Relaxed point defects in W4Se11In3 (P3)

Each is one defect in a periodic cell, named by the atoms that it adds and removes. Nearby atoms may have rearranged, and its site needn't be the most stable one. Unless it was free, the lattice is the bulk crystal's, which may come from another functional.

One interstitial In atom (In19Se66W24, charge +1), loosely relaxed in r2SCAN+rVV10:
109
Lattice="9.9736 5.7583 0 0 11.5165 0 0 0 22.0185" pbc="T T T"
Se 1.739 1.113 1.613
Se 0.081 3.992 1.616
Se 3.41 3.995 1.621
Se 6.732 3.986 1.631
Se 1.734 6.861 1.62
Se 5.074 6.86 1.62
Se 8.387 6.858 1.622
Se 0.082 9.745 1.627
Se 3.407 9.741 1.61
Se 6.741 9.742 1.616
Se 5.072 12.628 1.616
Se 8.392 12.63 1.628
W 0.07 2.075 3.264
W 3.404 2.075 3.263
W 1.742 4.941 3.276
W 5.069 4.947 3.283
W 8.392 4.944 3.283
W 0.08 7.826 3.282
W 3.406 7.815 3.261
W 6.729 7.826 3.276
W 1.75 10.71 3.269
W 5.074 10.7 3.257
W 8.398 10.708 3.274
W 6.729 13.584 3.283
Se 1.735 1.129 4.905
Se 0.08 3.985 4.935
Se 3.407 3.984 4.937
Se 6.729 3.985 4.942
Se 1.745 6.858 4.923
Se 5.066 6.871 4.933
Se 8.392 6.866 4.93
Se 3.422 9.726 4.9
Se 6.738 9.75 4.922
Se 0.098 9.752 4.928
Se 5.055 12.613 4.909
Se 8.393 12.621 4.94
Se 2.352 11.045 7.727
Se 8.677 14.784 8.217
Se 5.708 13.008 8.296
Se 5.266 5.283 8.399
Se 5.677 9.18 8.377
Se 2.072 7.271 8.531
Se 8.735 7.417 8.603
Se 8.896 10.861 8.653
Se 1.893 3.433 8.751
In 0.098 11.021 8.936
In 3.36 12.954 9.243
In 3.361 9.289 9.455
In 6.45 7.104 9.832
In 9.784 12.965 9.812
In 6.559 15.02 9.842
In 6.598 11.122 9.91
In 3.179 5.358 10.053
In 9.799 9.09 10.446
Se 3.693 11.236 11.295
Se 4.402 7.535 11.608
In 0.564 10.932 11.61
Se 7.652 13.123 11.58
Se 4.42 3.475 11.748
Se 7.612 5.39 11.72
Se 1.066 5.739 11.911
Se 7.524 9.529 12.302
Se 0.704 1.957 12.638
In 4.995 9.679 13.454
In 5.359 5.571 13.575
In 5.494 13.194 13.742
In 8.783 11.62 13.784
In 2.46 3.86 13.899
Se 0.706 9.724 13.919
In 2.436 7.281 13.995
In 8.203 7.28 14.02
In 7.955 14.99 13.987
In 2.735 11.731 14.263
Se 0.101 2.084 17.149
Se 3.423 2.088 17.18
Se 1.754 4.972 17.172
Se 5.076 4.96 17.163
Se 8.404 4.96 17.153
Se 0.098 7.838 17.155
Se 3.43 7.854 17.187
Se 6.729 7.851 17.172
Se 1.771 10.724 17.197
Se 5.084 10.724 17.176
Se 8.399 10.705 17.172
Se 6.741 13.589 17.174
W 1.756 1.129 18.827
W 0.096 3.997 18.818
W 3.42 4.008 18.824
W 6.742 4.002 18.813
W 1.757 6.889 18.823
W 5.084 6.873 18.828
W 8.406 6.885 18.804
W 0.091 9.756 18.816
W 3.432 9.766 18.84
W 6.74 9.761 18.834
W 5.083 12.637 18.833
W 8.414 12.633 18.814
Se 0.087 2.082 20.472
Se 3.417 2.089 20.483
Se 1.753 4.966 20.476
Se 5.085 4.956 20.479
Se 8.403 4.965 20.463
Se 0.091 7.843 20.475
Se 3.422 7.837 20.486
Se 6.749 7.834 20.478
Se 1.749 10.722 20.48
Se 5.087 10.725 20.496
Se 8.411 10.719 20.478
Se 6.753 13.601 20.473

One interstitial In atom (In19Se66W24, charge +3), relaxed in r2SCAN+rVV10:
109
Lattice="9.9736 5.7583 0 0 11.5165 0 0 0 22.0185" pbc="T T T"
Se 1.637 0.949 1.65
Se 3.302 3.826 1.648
Se 6.617 3.822 1.639
Se 3.298 9.574 1.645
Se 9.943 9.589 1.648
Se 4.959 12.457 1.641
Se 1.633 6.693 1.655
Se 4.951 6.715 1.656
Se 8.267 6.707 1.65
Se 6.619 9.58 1.655
Se 8.286 12.458 1.653
Se 9.951 15.327 1.652
W 1.633 4.774 3.314
W 4.966 4.789 3.304
W 3.284 7.668 3.318
W 6.6 7.673 3.32
W 9.936 7.673 3.294
W 1.645 10.537 3.298
W 4.949 10.536 3.306
W 8.282 10.541 3.314
W 3.316 13.429 3.298
W 6.614 13.426 3.301
W 9.951 13.399 3.312
W 8.274 16.291 3.292
Se 1.618 0.948 4.933
Se 3.317 3.826 4.949
Se 8.289 6.685 4.936
Se 4.963 12.451 4.948
Se 9.95 15.356 4.94
Se 6.619 3.821 4.967
Se 1.636 6.685 4.977
Se 4.943 6.705 4.972
Se 3.3 9.581 4.979
Se 6.616 9.594 4.974
Se 9.943 9.581 4.972
Se 8.27 12.467 4.952
In 0.058 11.504 7.146
Se 8.895 11.379 8.19
Se 5.516 13.358 8.231
Se 2.233 3.722 8.263
Se 5.651 5.811 8.718
Se 8.839 7.484 8.736
Se 2.267 7.731 8.716
Se 5.421 9.329 8.653
Se 2.175 11.313 8.759
Se 8.949 15.408 8.796
In 6.652 11.413 9.615
In 0.089 3.832 9.776
In 3.267 5.57 9.798
In 9.924 13.13 9.814
In 3.388 13.444 9.822
In 6.509 15.148 9.823
In 6.556 7.642 10.391
In 3.394 9.432 10.402
In 0.049 11.474 10.542
Se 7.895 9.737 11.501
Se 7.833 13.491 11.522
Se 1.197 5.738 11.643
Se 4.557 11.622 11.597
Se 1.297 2.066 11.719
Se 4.508 3.925 11.669
Se 7.972 6.113 12.397
Se 1.262 9.773 12.412
Se 4.56 7.927 12.481
In 9.17 8.349 13.72
In 5.973 10.048 13.729
In 5.645 13.517 13.736
In 2.58 11.888 13.785
In 8.717 15.205 13.805
In 2.379 3.914 13.871
In 5.566 5.575 13.861
In 2.077 7.419 13.887
In 8.914 11.708 13.875
Se 3.287 1.921 17.114
Se 1.619 4.795 17.112
Se 4.935 4.778 17.125
Se 8.269 4.799 17.105
Se 3.295 7.671 17.106
Se 6.608 7.666 17.086
Se 9.944 7.661 17.104
Se 1.619 10.542 17.094
Se 8.27 10.545 17.102
Se 4.937 10.554 17.103
Se 6.616 13.425 17.109
Se 9.935 13.429 17.102
W 6.604 9.585 18.748
W 1.631 0.944 18.756
W 3.277 3.829 18.775
W 6.613 3.828 18.76
W 1.626 6.715 18.757
W 4.954 6.706 18.758
W 8.272 6.714 18.754
W 3.283 9.589 18.755
W 9.933 9.585 18.755
W 4.949 12.47 18.76
W 8.278 12.463 18.759
W 9.932 15.348 18.755
Se 3.285 1.906 20.422
Se 1.611 4.797 20.418
Se 4.949 4.789 20.421
Se 8.272 4.795 20.412
Se 3.29 7.67 20.411
Se 6.611 7.672 20.41
Se 9.938 7.666 20.41
Se 1.621 10.544 20.412
Se 4.947 10.547 20.409
Se 8.267 10.542 20.408
Se 6.615 13.425 20.414
Se 9.935 13.429 20.413

One interstitial In atom (In19Se66W24, charge -1), loosely relaxed in r2SCAN+rVV10:
109
Lattice="9.9736 5.7583 0 0 11.5165 0 0 0 22.0185" pbc="T T T"
Se 1.503 0.944 1.623
Se 3.177 3.821 1.635
Se 6.494 3.812 1.646
Se 1.499 6.691 1.631
Se 4.829 6.691 1.637
Se 8.144 6.687 1.631
Se 3.171 9.572 1.63
Se 6.497 9.573 1.633
Se 9.815 9.583 1.623
Se 4.834 12.451 1.637
Se 8.148 12.46 1.638
Se 9.818 15.335 1.634
W 3.167 1.901 3.28
W 1.503 4.768 3.284
W 4.834 4.777 3.299
W 8.156 4.776 3.294
W 3.161 7.65 3.282
W 6.49 7.653 3.288
W 9.801 7.666 3.269
W 1.512 10.541 3.28
W 4.831 10.529 3.285
W 8.16 10.539 3.285
W 6.49 13.411 3.302
W 9.813 13.415 3.286
Se 1.485 0.961 4.91
Se 3.171 3.814 4.95
Se 1.496 6.683 4.933
Se 4.823 6.705 4.947
Se 3.17 9.564 4.938
Se 6.504 9.574 4.933
Se 9.816 9.572 4.948
Se 4.818 12.444 4.944
Se 9.836 15.339 4.935
Se 6.499 3.813 4.958
Se 8.155 6.697 4.95
Se 8.158 12.453 4.958
Se 2.227 11.293 7.818
Se 2.34 7.332 8.243
Se 5.971 13.223 8.217
Se 5.732 5.501 8.255
Se 9.073 15.083 8.327
Se 5.841 9.524 8.358
Se 2.138 3.854 8.623
Se 9.197 7.653 8.677
Se 8.893 11.15 8.948
In 3.501 13.248 8.9
In 3.449 9.432 9.188
In 6.778 7.435 9.653
In 0.189 11.239 9.678
In 0.225 7.453 9.82
In 6.863 15.165 9.776
In 3.63 5.648 9.886
In 6.561 11.41 10.303
In 0.186 3.652 10.484
Se 1.895 9.994 11.329
Se 4.73 7.703 11.44
In 4.092 12.52 11.484
Se 8.051 5.742 11.551
Se 4.858 3.827 11.708
Se 1.499 5.895 11.813
Se 8.28 13.621 11.754
Se 7.87 9.754 12.641
Se 1.125 2.288 12.663
In 2.429 7.973 13.529
In 5.691 6.078 13.601
In 9.162 15.641 13.72
In 2.877 4.147 13.849
In 9.271 11.85 13.783
In 8.656 7.437 13.928
In 5.397 9.52 13.894
In 6.488 14.333 13.906
In 1.867 11.344 13.991
Se 4.589 12.358 14.064
Se 8.187 10.529 17.15
Se 3.191 1.903 17.165
Se 1.538 4.783 17.156
Se 4.869 4.774 17.153
Se 8.197 4.783 17.161
Se 3.213 7.656 17.156
Se 6.533 7.659 17.156
Se 9.863 7.655 17.164
Se 1.537 10.526 17.19
Se 4.867 10.53 17.174
Se 6.532 13.408 17.168
Se 9.855 13.431 17.16
W 1.544 0.94 18.831
W 3.204 3.821 18.815
W 6.533 3.821 18.814
W 1.543 6.703 18.812
W 4.872 6.693 18.814
W 8.194 6.7 18.816
W 3.211 9.567 18.826
W 6.531 9.573 18.822
W 9.853 9.577 18.814
W 4.86 12.456 18.819
W 8.202 12.45 18.811
W 9.845 15.332 18.836
Se 3.206 1.906 20.479
Se 1.54 4.783 20.467
Se 4.869 4.775 20.469
Se 8.182 4.783 20.479
Se 3.208 7.647 20.473
Se 6.529 7.654 20.473
Se 9.852 7.661 20.476
Se 1.544 10.531 20.484
Se 4.868 10.537 20.478
Se 8.194 10.536 20.471
Se 6.533 13.413 20.465
Se 9.853 13.409 20.479

One interstitial In atom (In19Se66W24, charge +2, atomic moments summing to 0.8 μB), relaxed in r2SCAN+rVV10:
109
Lattice="9.9736 5.7583 0 0 11.5165 0 0 0 22.0185" pbc="T T T"
Se 1.636 0.951 1.604
Se 3.305 3.838 1.595
Se 6.624 3.83 1.599
Se 1.637 6.696 1.604
Se 4.951 6.716 1.603
Se 8.276 6.709 1.609
Se 3.295 9.582 1.604
Se 6.62 9.589 1.603
Se 9.945 9.587 1.607
Se 4.968 12.461 1.591
Se 8.284 12.457 1.599
Se 9.95 15.337 1.608
W 3.321 1.922 3.236
W 1.637 4.78 3.263
W 4.966 4.797 3.255
W 8.28 4.782 3.258
W 3.288 7.669 3.267
W 6.599 7.68 3.257
W 9.942 7.673 3.259
W 1.642 10.543 3.259
W 4.954 10.543 3.257
W 8.281 10.543 3.265
W 6.623 13.428 3.252
W 9.947 13.4 3.251
Se 1.652 0.964 4.886
Se 3.318 3.831 4.903
Se 6.619 3.825 4.92
Se 1.634 6.692 4.923
Se 4.949 6.711 4.922
Se 8.271 6.707 4.896
Se 3.302 9.585 4.928
Se 6.616 9.593 4.924
Se 9.947 9.587 4.924
Se 4.964 12.461 4.899
Se 8.276 12.466 4.908
Se 9.951 15.332 4.896
In 0.047 11.518 7.123
Se 2.21 3.687 8.309
Se 8.883 11.372 8.255
Se 5.502 13.33 8.291
Se 5.649 5.809 8.728
Se 2.261 7.726 8.745
Se 5.429 9.349 8.735
Se 8.817 7.474 8.862
Se 2.172 11.305 8.867
Se 8.947 15.383 8.851
In 6.66 11.424 9.709
In 0.072 3.823 9.841
In 3.269 5.561 9.787
In 6.519 15.148 9.837
In 9.918 13.136 9.867
In 3.379 13.426 9.888
In 6.572 7.636 10.425
In 3.376 9.442 10.446
In 0.04 11.455 10.576
Se 7.898 9.766 11.606
Se 7.808 13.486 11.597
Se 4.517 3.942 11.68
Se 1.21 5.739 11.675
Se 4.563 11.633 11.713
Se 1.298 2.06 11.799
Se 7.97 6.095 12.446
Se 1.253 9.739 12.44
Se 4.569 7.928 12.489
In 5.614 13.529 13.74
In 9.167 8.321 13.775
In 5.966 10.046 13.778
In 8.91 11.674 13.827
In 2.54 11.855 13.844
In 8.717 15.189 13.847
In 2.402 3.911 13.86
In 5.553 5.588 13.879
In 2.109 7.398 13.916
Se 3.289 1.924 17.116
Se 1.62 4.797 17.113
Se 4.936 4.779 17.127
Se 8.269 4.802 17.108
Se 3.299 7.673 17.11
Se 6.609 7.668 17.087
Se 9.947 7.661 17.109
Se 1.619 10.542 17.098
Se 8.271 10.546 17.103
Se 4.937 10.558 17.106
Se 6.62 13.427 17.111
Se 9.937 13.431 17.104
W 6.606 9.587 18.749
W 1.633 0.945 18.759
W 3.278 3.831 18.777
W 6.614 3.83 18.762
W 1.627 6.717 18.759
W 4.957 6.707 18.76
W 8.273 6.717 18.757
W 3.284 9.592 18.758
W 9.934 9.587 18.756
W 4.951 12.474 18.762
W 8.281 12.464 18.76
W 9.932 15.349 18.758
Se 3.287 1.908 20.424
Se 1.612 4.799 20.42
Se 4.951 4.79 20.422
Se 8.273 4.797 20.414
Se 3.292 7.671 20.413
Se 6.613 7.675 20.412
Se 9.94 7.668 20.411
Se 1.622 10.545 20.415
Se 4.949 10.55 20.411
Se 8.269 10.543 20.41
Se 6.618 13.427 20.416
Se 9.937 13.431 20.416

One interstitial W atom (In18Se66W25, charge +2), loosely relaxed in r2SCAN+rVV10:
109
Lattice="9.9736 5.7583 0 0 11.5165 0 0 0 22.0185" pbc="T T T"
Se 1.457 0.958 1.626
Se 3.127 3.836 1.616
Se 6.456 3.835 1.614
Se 1.461 6.716 1.622
Se 4.787 6.725 1.62
Se 8.113 6.718 1.63
Se 3.127 9.597 1.627
Se 6.452 9.596 1.631
Se 9.773 9.592 1.631
Se 4.787 12.465 1.622
Se 8.111 12.47 1.626
Se 9.779 15.351 1.624
W 3.126 1.911 3.27
W 1.464 4.801 3.275
W 4.797 4.801 3.263
W 8.113 4.791 3.275
W 3.118 7.678 3.277
W 6.447 7.679 3.283
W 9.773 7.675 3.289
W 1.465 10.557 3.28
W 4.787 10.551 3.286
W 8.112 10.554 3.287
W 6.443 13.436 3.273
W 9.774 13.432 3.279
Se 1.469 0.957 4.942
Se 3.143 3.839 4.896
Se 6.451 3.834 4.931
Se 1.463 6.715 4.941
Se 4.777 6.718 4.925
Se 8.106 6.706 4.932
Se 3.124 9.593 4.941
Se 6.452 9.594 4.947
Se 9.782 9.599 4.939
Se 4.784 12.473 4.934
Se 8.102 12.483 4.926
Se 9.778 15.352 4.926
Se 9.377 7.684 8.12
Se 2.504 3.755 8.161
Se 5.915 5.811 8.196
Se 9.071 11.704 8.256
Se 5.83 13.385 8.491
Se 9.348 15.376 8.53
Se 2.61 7.854 8.768
Se 5.686 9.594 8.829
Se 2.845 11.151 8.867
In 0.267 4.021 9.492
In 3.649 5.642 9.51
In 7.216 7.66 9.541
In 6.995 15.423 9.641
In 0.143 0.197 9.924
In 3.674 2.289 9.959
In 0.267 7.61 9.975
In 7.041 11.555 9.96
In 3.944 9.027 10.747
W 2.67 11.498 11.114
Se 4.837 4.17 11.504
Se 1.503 5.607 11.488
Se 7.95 5.857 11.542
Se 8.296 9.456 11.456
Se 8.156 13.35 11.863
Se 1.288 9.774 12.233
Se 4.851 11.787 12.26
Se 1.737 1.666 13.004
Se 4.583 7.963 13.089
In 9.318 11.365 13.613
In 2.927 4.132 13.703
In 8.962 7.589 13.67
In 5.82 14.018 13.787
In 8.837 15.521 13.762
In 6.561 9.823 13.884
In 2.005 7.236 13.997
In 6.129 5.79 14.069
In 2.948 11.007 14.492
Se 3.135 1.909 17.111
Se 1.464 4.785 17.117
Se 4.797 4.785 17.125
Se 8.115 4.786 17.137
Se 3.135 7.669 17.107
Se 6.463 7.673 17.119
Se 9.789 7.669 17.124
Se 1.436 10.539 17.146
Se 4.819 10.541 17.131
Se 8.123 10.541 17.139
Se 6.469 13.416 17.133
Se 9.767 13.425 17.123
W 1.474 0.95 18.777
W 3.132 3.827 18.772
W 6.454 3.825 18.781
W 1.469 6.708 18.765
W 4.799 6.707 18.77
W 8.123 6.709 18.777
W 3.134 9.587 18.764
W 6.469 9.579 18.792
W 9.785 9.584 18.782
W 4.797 12.464 18.772
W 8.126 12.455 18.79
W 9.766 15.332 18.795
Se 3.135 1.909 20.431
Se 1.475 4.792 20.431
Se 4.789 4.79 20.431
Se 8.11 4.79 20.444
Se 3.133 7.668 20.42
Se 6.457 7.658 20.439
Se 9.787 7.664 20.436
Se 1.472 10.542 20.434
Se 4.791 10.544 20.433
Se 6.454 13.42 20.438
Se 9.787 13.415 20.444
Se 8.127 10.538 20.451

One interstitial W atom (In18Se66W25, charge +4), loosely relaxed in r2SCAN+rVV10:
109
Lattice="9.9736 5.7583 0 0 11.5165 0 0 0 22.0185" pbc="T T T"
Se 3.328 3.824 1.72
Se 1.639 6.687 1.705
Se 4.971 6.688 1.721
Se 8.303 6.672 1.721
Se 3.313 9.573 1.699
Se 6.649 9.561 1.707
Se 9.963 9.57 1.709
Se 4.982 12.449 1.72
Se 1.652 12.465 1.71
Se 8.284 12.457 1.717
Se 9.96 15.338 1.72
Se 6.639 15.331 1.778
W 1.648 4.769 3.369
W 4.956 4.79 3.407
W 6.647 7.647 3.37
W 3.291 7.662 3.362
W 9.956 7.657 3.369
W 1.664 10.544 3.362
W 4.98 10.511 3.361
W 8.304 10.532 3.367
W 3.312 13.418 3.369
W 6.633 13.385 3.402
W 9.955 13.405 3.368
W 8.324 16.294 3.408
Se 3.295 3.812 5.039
Se 1.641 6.683 5.018
Se 4.956 6.731 5.006
Se 8.309 6.706 5.043
Se 0.034 9.567 5.011
Se 3.314 9.574 5.024
Se 6.653 9.566 5.021
Se 9.962 9.572 5.03
Se 4.953 12.412 5.011
Se 8.309 12.434 5.038
Se 1.649 12.465 5.02
Se 6.638 15.316 5.078
W 6.639 3.856 7.745
Se 5.52 5.868 8.076
Se 8.952 15.443 8.095
Se 5.474 13.358 8.152
Se 2.191 7.663 8.428
Se 2.19 3.808 8.536
Se 5.565 9.594 8.465
Se 2.202 11.547 8.491
Se 8.888 11.479 8.496
Se 8.86 7.662 8.599
In 3.322 9.594 9.829
In 3.224 5.769 9.941
In 0.03 7.626 9.929
In 6.702 11.478 9.934
In 3.244 1.936 10.019
In 0.004 3.861 10.042
In 0.071 0.11 10.068
In 6.721 7.819 10.067
In 6.663 3.906 10.481
Se 4.481 7.694 11.607
Se 4.35 3.951 11.744
Se 1.093 9.669 11.67
Se 4.504 11.642 11.668
Se 7.843 13.399 11.681
Se 1.104 2.003 11.905
Se 1.145 5.849 11.878
Se 7.808 5.833 11.878
Se 7.777 9.701 11.881
In 2.3 7.814 13.675
In 5.423 9.654 13.661
In 2.341 11.482 13.674
In 5.557 13.531 13.735
In 5.493 5.885 13.815
In 8.943 15.262 13.794
In 2.246 3.858 13.89
In 8.838 7.807 13.905
In 8.897 11.623 13.883
Se 0.019 1.903 17.121
Se 1.654 4.794 17.122
Se 4.979 4.77 17.108
Se 0.009 7.659 17.104
Se 3.332 7.658 17.109
Se 6.648 7.664 17.102
Se 1.658 10.534 17.105
Se 4.989 10.548 17.108
Se 8.309 10.526 17.116
Se 3.324 13.416 17.101
Se 6.662 13.416 17.109
Se 8.309 16.31 17.105
W 0.003 3.822 18.769
W 3.319 3.817 18.761
W 1.668 6.709 18.767
W 4.993 6.695 18.758
W 8.315 6.707 18.759
W 3.329 9.58 18.755
W 6.645 9.579 18.764
W 1.673 12.45 18.764
W 4.991 12.463 18.758
W 8.323 12.453 18.759
W 6.653 15.339 18.756
W 9.972 15.337 18.757
Se 0.006 1.898 20.42
Se 1.663 4.786 20.424
Se 4.987 4.777 20.413
Se 0 7.665 20.419
Se 3.334 7.663 20.417
Se 6.649 7.66 20.417
Se 1.662 10.532 20.416
Se 4.984 10.545 20.417
Se 8.309 10.538 20.422
Se 3.329 13.418 20.419
Se 6.657 13.42 20.412
Se 8.31 16.302 20.412

One interstitial W atom (In18Se66W25, charge +6), loosely relaxed in r2SCAN+rVV10:
109
Lattice="9.9736 5.7583 0 0 11.5165 0 0 0 22.0185" pbc="T T T"
Se 6.614 9.529 1.748
Se 9.942 9.544 1.742
Se 3.313 3.766 1.795
Se 1.631 6.634 1.762
Se 4.964 6.64 1.761
Se 8.299 6.656 1.757
Se 3.293 9.514 1.751
Se 1.641 12.421 1.794
Se 4.949 12.41 1.786
Se 8.267 12.433 1.757
Se 6.641 15.291 1.763
Se 9.972 15.299 1.767
W 1.608 4.719 3.428
W 5.009 4.732 3.432
W 3.289 7.596 3.418
W 6.627 7.61 3.405
W 9.929 7.66 3.421
W 1.672 10.475 3.434
W 4.939 10.461 3.413
W 8.276 10.506 3.404
W 3.298 13.365 3.446
W 6.614 13.393 3.436
W 9.948 13.375 3.41
W 8.306 16.251 3.421
Se 6.635 9.525 5.05
Se 3.311 3.804 5.076
Se 1.622 6.647 5.071
Se 4.972 6.666 5.069
Se 8.28 6.658 5.067
Se 3.309 9.494 5.095
Se 9.909 9.557 5.089
Se 1.604 12.419 5.088
Se 4.967 12.351 5.098
Se 8.287 12.425 5.059
Se 6.665 15.305 5.092
Se 9.969 15.28 5.074
W 3.339 1.955 6.966
Se 5.397 13.673 8.132
Se 2.202 3.761 8.234
Se 2.272 11.668 8.285
Se 5.584 9.563 8.391
Se 8.921 11.524 8.387
Se 2.241 7.732 8.455
Se 5.555 5.727 8.633
Se 8.874 7.656 8.58
Se 8.819 15.415 8.602
In 3.414 9.633 9.847
In 6.726 11.481 9.79
In 0.017 7.687 9.861
In 6.653 7.759 10.027
In 9.885 9.64 9.99
In 9.897 5.816 10.113
In 3.395 5.988 10.062
In 3.219 2.081 10.172
In 6.756 4.045 10.25
Se 4.542 11.646 11.402
Se 1.179 5.795 11.591
Se 4.429 3.902 11.739
Se 1.271 9.817 11.684
Se 7.739 13.496 11.688
Se 1.082 2.032 11.801
Se 7.762 9.756 11.77
Se 4.483 7.853 11.879
Se 7.78 5.888 12.056
In 2.11 7.769 13.722
In 5.503 9.912 13.73
In 2.481 11.604 13.712
In 5.533 13.365 13.748
In 9.069 15.281 13.672
In 8.949 11.636 13.796
In 2.245 3.936 13.858
In 5.429 5.878 13.878
In 8.789 7.935 13.924
Se 0.025 1.89 17.082
Se 1.662 4.781 17.088
Se 4.984 4.754 17.083
Se 0.005 7.648 17.068
Se 3.336 7.649 17.067
Se 6.65 7.649 17.058
Se 1.663 10.525 17.062
Se 4.989 10.537 17.08
Se 8.311 10.522 17.07
Se 3.329 13.414 17.071
Se 6.666 13.411 17.075
Se 8.312 16.293 17.063
W 0.004 3.81 18.727
W 3.324 3.807 18.735
W 1.669 6.699 18.727
W 4.996 6.683 18.719
W 8.319 6.692 18.715
W 0.001 9.57 18.715
W 3.329 9.569 18.718
W 6.65 9.565 18.72
W 1.68 12.44 18.726
W 8.323 12.441 18.723
W 4.996 12.457 18.723
W 6.659 15.329 18.724
Se 0.008 1.887 20.376
Se 1.661 4.777 20.384
Se 4.993 4.768 20.381
Se 6.655 7.646 20.372
Se 0.004 7.655 20.378
Se 3.337 7.65 20.374
Se 1.665 10.521 20.375
Se 4.989 10.531 20.374
Se 8.311 10.523 20.378
Se 3.332 13.405 20.386
Se 6.661 13.408 20.378
Se 8.318 16.292 20.374

One interstitial W atom (In18Se66W25, charge -2), loosely relaxed in r2SCAN+rVV10:
109
Lattice="9.9736 5.7583 0 0 11.5165 0 0 0 22.0185" pbc="T T T"
Se 1.691 1.007 1.693
Se 0.027 3.878 1.694
Se 3.363 3.882 1.687
Se 6.685 3.884 1.693
Se 1.693 6.755 1.687
Se 5.02 6.767 1.692
Se 8.343 6.758 1.699
Se 0.035 9.644 1.692
Se 3.356 9.639 1.688
Se 6.689 9.638 1.693
Se 5.018 12.515 1.688
Se 8.341 12.52 1.691
W 3.355 1.963 3.343
W 1.693 4.83 3.342
W 5.021 4.847 3.345
W 0.03 7.722 3.341
W 3.352 7.722 3.344
W 1.7 10.603 3.346
W 5.02 10.59 3.342
W 6.677 13.481 3.345
W 0.028 1.962 3.354
W 8.345 4.837 3.353
W 6.681 7.722 3.352
W 8.343 10.603 3.352
Se 1.696 1.005 5.011
Se 0.029 3.881 5.011
Se 3.368 3.883 5.002
Se 6.676 3.88 5.011
Se 1.688 6.745 4.986
Se 5.012 6.769 5.004
Se 8.34 6.753 5.012
Se 0.047 9.639 5.002
Se 3.358 9.637 5.011
Se 6.686 9.642 5.014
Se 5.012 12.506 4.986
Se 8.34 12.529 5.005
Se 8.647 15.169 8.227
Se 1.911 3.634 8.256
Se 2.078 7.51 8.256
Se 8.608 11.125 8.345
Se 5.425 13.155 8.275
Se 5.387 5.577 8.357
Se 8.656 7.428 8.616
Se 5.33 9.345 8.606
Se 2.022 11.272 8.561
In 9.744 13.148 9.508
In 3.277 1.956 9.686
In 3.101 5.523 9.651
In 6.455 15.108 9.696
In 6.463 11.325 9.917
In 6.436 7.419 9.99
In 9.818 9.373 9.959
In 9.516 16.888 10.018
In 3.148 9.09 10.057
W 2.049 11.374 11.01
Se 4.274 3.709 11.522
Se 0.964 5.789 11.496
Se 7.755 13.367 11.488
Se 7.501 5.554 11.88
Se 4.285 7.429 11.885
Se 7.64 9.483 11.926
Se 0.923 1.923 12.021
Se 4.446 11.426 11.965
Se 1.272 10.029 13.077
In 8.798 11.533 13.494
In 2.273 3.958 13.598
In 5.516 13.59 13.585
In 5.364 9.309 13.734
In 2.1 7.351 13.814
In 8.583 7.399 13.757
In 8.539 15.118 13.788
In 5.325 5.515 13.871
In 2.611 12.185 14.188
Se 0.129 2.031 17.134
Se 1.783 4.911 17.147
Se 8.421 4.916 17.138
Se 0.116 7.784 17.134
Se 3.45 7.787 17.142
Se 6.762 7.785 17.135
Se 1.779 10.665 17.143
Se 5.104 10.687 17.141
Se 8.423 10.656 17.137
Se 6.765 13.543 17.147
Se 3.45 2.05 17.172
Se 5.097 4.9 17.175
W 1.783 1.069 18.807
W 0.119 3.947 18.802
W 6.774 3.943 18.812
W 3.432 3.954 18.834
W 1.779 6.83 18.803
W 5.109 6.832 18.812
W 8.433 6.834 18.798
W 0.11 9.705 18.798
W 3.451 9.71 18.798
W 6.762 9.703 18.8
W 5.108 12.589 18.821
W 8.428 12.578 18.799
Se 0.117 2.029 20.46
Se 3.437 2.026 20.48
Se 1.763 4.917 20.471
Se 5.111 4.911 20.473
Se 8.432 4.915 20.458
Se 0.112 7.788 20.454
Se 3.441 7.792 20.459
Se 6.771 7.789 20.462
Se 1.777 10.659 20.454
Se 5.104 10.663 20.466
Se 8.424 10.66 20.457
Se 6.776 13.54 20.469
